Relaxed surfaces of ZrNb3C4 (R-3m)

Miller indices refer to the conventional cell with roughly a = 3.2 Å, c = 31.6 Å. A slab's termination, or an adsorbate's site, needn't be the most stable one. Unless it was free, the lattice is the bulk crystal's, which may come from another functional.

A (01-18) slab with H added as an adsorbate (32 C, 1 H, 24 Nb and 8 Zr atoms), relaxed in r2SCAN with the first 32 atoms held:
65
Lattice="6.4097 0 0 0 12.8322 0 0 0 21.9037" pbc="T T F"
C 0 3.133 6.232
C 3.205 3.133 6.232
Zr 1.602 4.847 6.302
Zr 4.807 4.847 6.302
C 0 6.538 6.288
C 3.205 6.538 6.288
C 0 9.661 6.33
C 3.205 9.661 6.33
C 0 12.815 6.302
C 3.205 12.815 6.302
Nb 1.602 1.559 6.427
Nb 4.807 1.559 6.427
Nb 1.602 8.096 6.487
Nb 4.807 8.096 6.487
Nb 1.602 11.239 6.495
Nb 4.807 11.239 6.495
C 1.602 1.562 8.483
C 4.807 1.562 8.483
C 1.602 4.894 8.512
C 4.807 4.894 8.512
C 1.602 8.065 8.524
C 4.807 8.065 8.524
C 1.602 11.229 8.547
C 4.807 11.229 8.547
Zr 0 3.251 8.588
Zr 3.205 3.251 8.588
Nb 0 6.448 8.629
Nb 3.205 6.448 8.629
Nb 0 12.796 8.616
Nb 3.205 12.796 8.616
Nb 0 9.665 8.655
Nb 3.205 9.665 8.655
Nb 1.602 8.03 10.74
Nb 4.807 8.025 10.741
Zr 1.602 1.603 10.832
Zr 4.807 1.601 10.815
Nb 1.603 4.894 10.784
Nb 4.807 4.885 10.785
Nb 1.602 11.243 10.768
Nb 4.807 11.241 10.763
C 0 3.297 10.919
C 3.205 3.297 10.919
C 3.207 6.461 10.853
C 6.407 6.461 10.853
C 0.001 9.62 10.872
C 3.204 9.62 10.872
C 0.002 12.792 10.894
C 3.202 12.792 10.894
Nb 0.003 6.463 12.905
Nb 3.202 6.463 12.905
Nb 0.002 9.577 12.907
Nb 3.203 9.577 12.907
Nb 3.245 3.349 12.963
Nb 6.37 3.349 12.963
C 1.602 4.892 13.102
C 4.807 4.881 13.119
C 1.602 8.03 13.072
C 4.807 8.034 13.085
C 1.602 11.15 13.117
C 4.807 11.155 13.116
Zr 3.228 12.793 13.084
Zr 6.387 12.793 13.084
C 1.603 1.723 13.244
C 4.807 1.739 13.166
H 1.603 1.376 14.317

A (01-18) slab with N added as an adsorbate (32 C, 1 N, 24 Nb and 8 Zr atoms), relaxed in r2SCAN with the first 32 atoms held:
65
Lattice="6.4097 0 0 0 12.8322 0 0 0 21.9037" pbc="T T F"
C 0 3.133 6.232
C 3.205 3.133 6.232
Zr 1.602 4.847 6.302
Zr 4.807 4.847 6.302
C 0 6.538 6.288
C 3.205 6.538 6.288
C 0 9.661 6.33
C 3.205 9.661 6.33
C 0 12.815 6.302
C 3.205 12.815 6.302
Nb 1.602 1.559 6.427
Nb 4.807 1.559 6.427
Nb 1.602 8.096 6.487
Nb 4.807 8.096 6.487
Nb 1.602 11.239 6.495
Nb 4.807 11.239 6.495
C 1.602 1.562 8.483
C 4.807 1.562 8.483
C 1.602 4.894 8.512
C 4.807 4.894 8.512
C 1.602 8.065 8.524
C 4.807 8.065 8.524
C 1.602 11.229 8.547
C 4.807 11.229 8.547
Zr 0 3.251 8.588
Zr 3.205 3.251 8.588
Nb 0 6.448 8.629
Nb 3.205 6.448 8.629
Nb 0 12.796 8.616
Nb 3.205 12.796 8.616
Nb 0 9.665 8.655
Nb 3.205 9.665 8.655
Nb 1.602 8.028 10.735
Nb 4.807 8.023 10.73
Zr 1.602 1.593 10.832
Zr 4.807 1.588 10.795
Nb 1.602 4.884 10.777
Nb 4.807 4.875 10.785
C 0 6.455 10.846
C 3.205 6.455 10.846
Nb 4.807 11.248 10.8
Nb 1.602 11.251 10.776
C 3.207 3.295 10.911
C 6.408 3.295 10.911
C 0.003 9.617 10.869
C 3.201 9.617 10.869
C 0.003 12.792 10.895
C 3.202 12.792 10.895
Nb 3.207 6.457 12.898
Nb 6.408 6.457 12.898
Nb 3.209 9.572 12.907
Nb 6.406 9.572 12.907
Nb 0.044 3.365 12.973
Nb 3.161 3.365 12.973
C 4.807 11.079 13.045
C 1.602 4.871 13.121
C 4.807 4.89 13.088
C 1.602 8.018 13.08
C 4.807 8.015 13.057
C 1.602 11.151 13.132
C 1.602 1.727 13.186
Zr 0.024 12.801 13.157
Zr 3.181 12.801 13.157
C 4.807 1.822 13.574
N 4.807 0.836 14.407

A (01-18) slab with N added as an adsorbate (32 C, 1 N, 24 Nb and 8 Zr atoms), relaxed in r2SCAN with the first 32 atoms held:
65
Lattice="6.4097 0 0 0 12.8322 0 0 0 21.9037" pbc="T T F"
C 0 3.133 6.232
C 3.205 3.133 6.232
Zr 1.602 4.847 6.302
Zr 4.807 4.847 6.302
C 0 6.538 6.288
C 3.205 6.538 6.288
C 0 9.661 6.33
C 3.205 9.661 6.33
C 0 12.815 6.302
C 3.205 12.815 6.302
Nb 1.602 1.559 6.427
Nb 4.807 1.559 6.427
Nb 1.602 8.096 6.487
Nb 4.807 8.096 6.487
Nb 1.602 11.239 6.495
Nb 4.807 11.239 6.495
C 1.602 1.562 8.483
C 4.807 1.562 8.483
C 1.602 4.894 8.512
C 4.807 4.894 8.512
C 1.602 8.065 8.524
C 4.807 8.065 8.524
C 1.602 11.229 8.547
C 4.807 11.229 8.547
Zr 0 3.251 8.588
Zr 3.205 3.251 8.588
Nb 0 6.448 8.629
Nb 3.205 6.448 8.629
Nb 0 12.796 8.616
Nb 3.205 12.796 8.616
Nb 0 9.665 8.655
Nb 3.205 9.665 8.655
Nb 4.807 8.03 10.742
Nb 1.603 11.249 10.698
Zr 1.603 1.591 10.84
Zr 4.807 1.598 10.818
Nb 1.602 4.901 10.77
Nb 4.807 4.896 10.775
C 0.001 6.466 10.845
C 3.203 6.466 10.845
Nb 1.602 8.046 10.756
Nb 4.807 11.254 10.803
C 0 3.302 10.91
C 3.205 3.302 10.91
C 0.006 9.63 10.882
C 3.199 9.63 10.881
C 0 12.792 10.902
C 3.205 12.792 10.902
Nb 0.002 6.445 12.897
Nb 3.204 6.446 12.897
Nb 3.234 9.545 12.933
Nb 6.378 9.544 12.933
Nb 0.009 3.32 12.968
Nb 3.196 3.32 12.968
C 1.603 1.816 13.124
C 1.603 4.893 13.082
C 4.807 4.893 13.105
C 1.602 8.026 13.053
C 4.808 8.047 13.082
C 4.808 11.171 13.132
Zr 3.233 0.05 13.173
Zr 6.382 0.049 13.173
C 4.808 1.721 13.193
C 1.606 11.032 13.692
N 1.602 12.045 14.469

A (01-18) slab with N added as an adsorbate (32 C, 1 N, 24 Nb and 8 Zr atoms), relaxed in r2SCAN with the first 32 atoms held:
65
Lattice="6.4097 0 0 0 12.8322 0 0 0 21.9037" pbc="T T F"
C 0 3.133 6.232
C 3.205 3.133 6.232
Zr 1.602 4.847 6.302
Zr 4.807 4.847 6.302
C 0 6.538 6.288
C 3.205 6.538 6.288
C 0 9.661 6.33
C 3.205 9.661 6.33
C 0 12.815 6.302
C 3.205 12.815 6.302
Nb 1.602 1.559 6.427
Nb 4.807 1.559 6.427
Nb 1.602 8.096 6.487
Nb 4.807 8.096 6.487
Nb 1.602 11.239 6.495
Nb 4.807 11.239 6.495
C 1.602 1.562 8.483
C 4.807 1.562 8.483
C 1.602 4.894 8.512
C 4.807 4.894 8.512
C 1.602 8.065 8.524
C 4.807 8.065 8.524
C 1.602 11.229 8.547
C 4.807 11.229 8.547
Zr 0 3.251 8.588
Zr 3.205 3.251 8.588
Nb 0 6.448 8.629
Nb 3.205 6.448 8.629
Nb 0 12.796 8.616
Nb 3.205 12.796 8.616
Nb 0 9.665 8.655
Nb 3.205 9.665 8.655
Nb 1.602 8.031 10.732
Nb 4.812 8.021 10.746
Zr 1.589 1.612 10.82
Zr 4.816 1.612 10.844
Nb 1.589 4.889 10.782
Nb 4.815 4.866 10.785
C 3.204 6.462 10.848
C 6.405 6.463 10.85
Nb 1.592 11.238 10.765
Nb 4.811 11.254 10.77
C 0.002 3.312 10.904
C 3.202 3.3 10.902
C 3.207 9.619 10.872
C 6.404 9.622 10.872
C 0.002 12.785 10.889
C 3.2 12.79 10.885
Nb 3.19 6.463 12.898
Nb 6.405 6.469 12.908
Nb 3.2 9.578 12.904
Nb 6.408 9.576 12.91
Nb 3.274 3.333 12.958
Nb 6.403 3.372 13.033
C 4.708 1.736 13.114
C 1.6 4.887 13.115
C 4.821 4.885 13.103
C 1.602 8.024 13.077
C 4.811 8.025 13.07
C 1.603 11.137 13.111
C 4.812 11.133 13.122
Zr 0 12.781 13.144
Zr 3.239 12.786 13.078
C 1.65 1.722 13.381
N 0.698 1.756 14.286

A (01-18) slab (32 C, 24 Nb and 8 Zr atoms), relaxed in r2SCAN with the first 32 atoms held:
64
Lattice="6.4097 0 0 0 12.8322 0 0 0 21.9037" pbc="T T F"
C 0 3.133 6.232
C 3.205 3.133 6.232
Zr 1.602 4.847 6.302
Zr 4.807 4.847 6.302
C 0 6.538 6.288
C 3.205 6.538 6.288
C 0 9.661 6.33
C 3.205 9.661 6.33
C 0 12.815 6.302
C 3.205 12.815 6.302
Nb 1.602 1.559 6.427
Nb 4.807 1.559 6.427
Nb 1.602 8.096 6.487
Nb 4.807 8.096 6.487
Nb 1.602 11.239 6.495
Nb 4.807 11.239 6.495
C 1.602 1.562 8.483
C 4.807 1.562 8.483
C 1.602 4.894 8.512
C 4.807 4.894 8.512
C 1.602 8.065 8.524
C 4.807 8.065 8.524
C 1.602 11.229 8.547
C 4.807 11.229 8.547
Zr 0 3.251 8.588
Zr 3.205 3.251 8.588
Nb 0 6.448 8.629
Nb 3.205 6.448 8.629
Nb 0 12.796 8.616
Nb 3.205 12.796 8.616
Nb 0 9.665 8.655
Nb 3.205 9.665 8.655
Nb 1.602 8.025 10.747
Nb 4.807 8.025 10.747
Zr 1.602 1.604 10.817
Zr 4.807 1.604 10.817
Nb 1.602 4.889 10.789
Nb 4.807 4.889 10.788
Nb 1.602 11.246 10.776
Nb 4.807 11.246 10.777
C 0 3.295 10.918
C 3.205 3.295 10.918
C 0 6.46 10.855
C 3.205 6.46 10.855
C 0 9.621 10.878
C 3.205 9.621 10.878
C 0 12.794 10.892
C 3.205 12.794 10.892
Nb 0 6.451 12.91
Nb 3.205 6.451 12.91
Nb 0 9.591 12.914
Nb 3.205 9.591 12.914
Nb 0 3.299 12.976
Nb 3.205 3.299 12.976
Zr 0 0.008 13.103
Zr 3.205 0.008 13.103
C 1.602 4.875 13.1
C 4.807 4.876 13.099
C 1.602 8.028 13.077
C 4.807 8.028 13.077
C 1.602 11.152 13.112
C 4.807 11.151 13.113
C 1.602 1.726 13.172
C 4.807 1.726 13.171
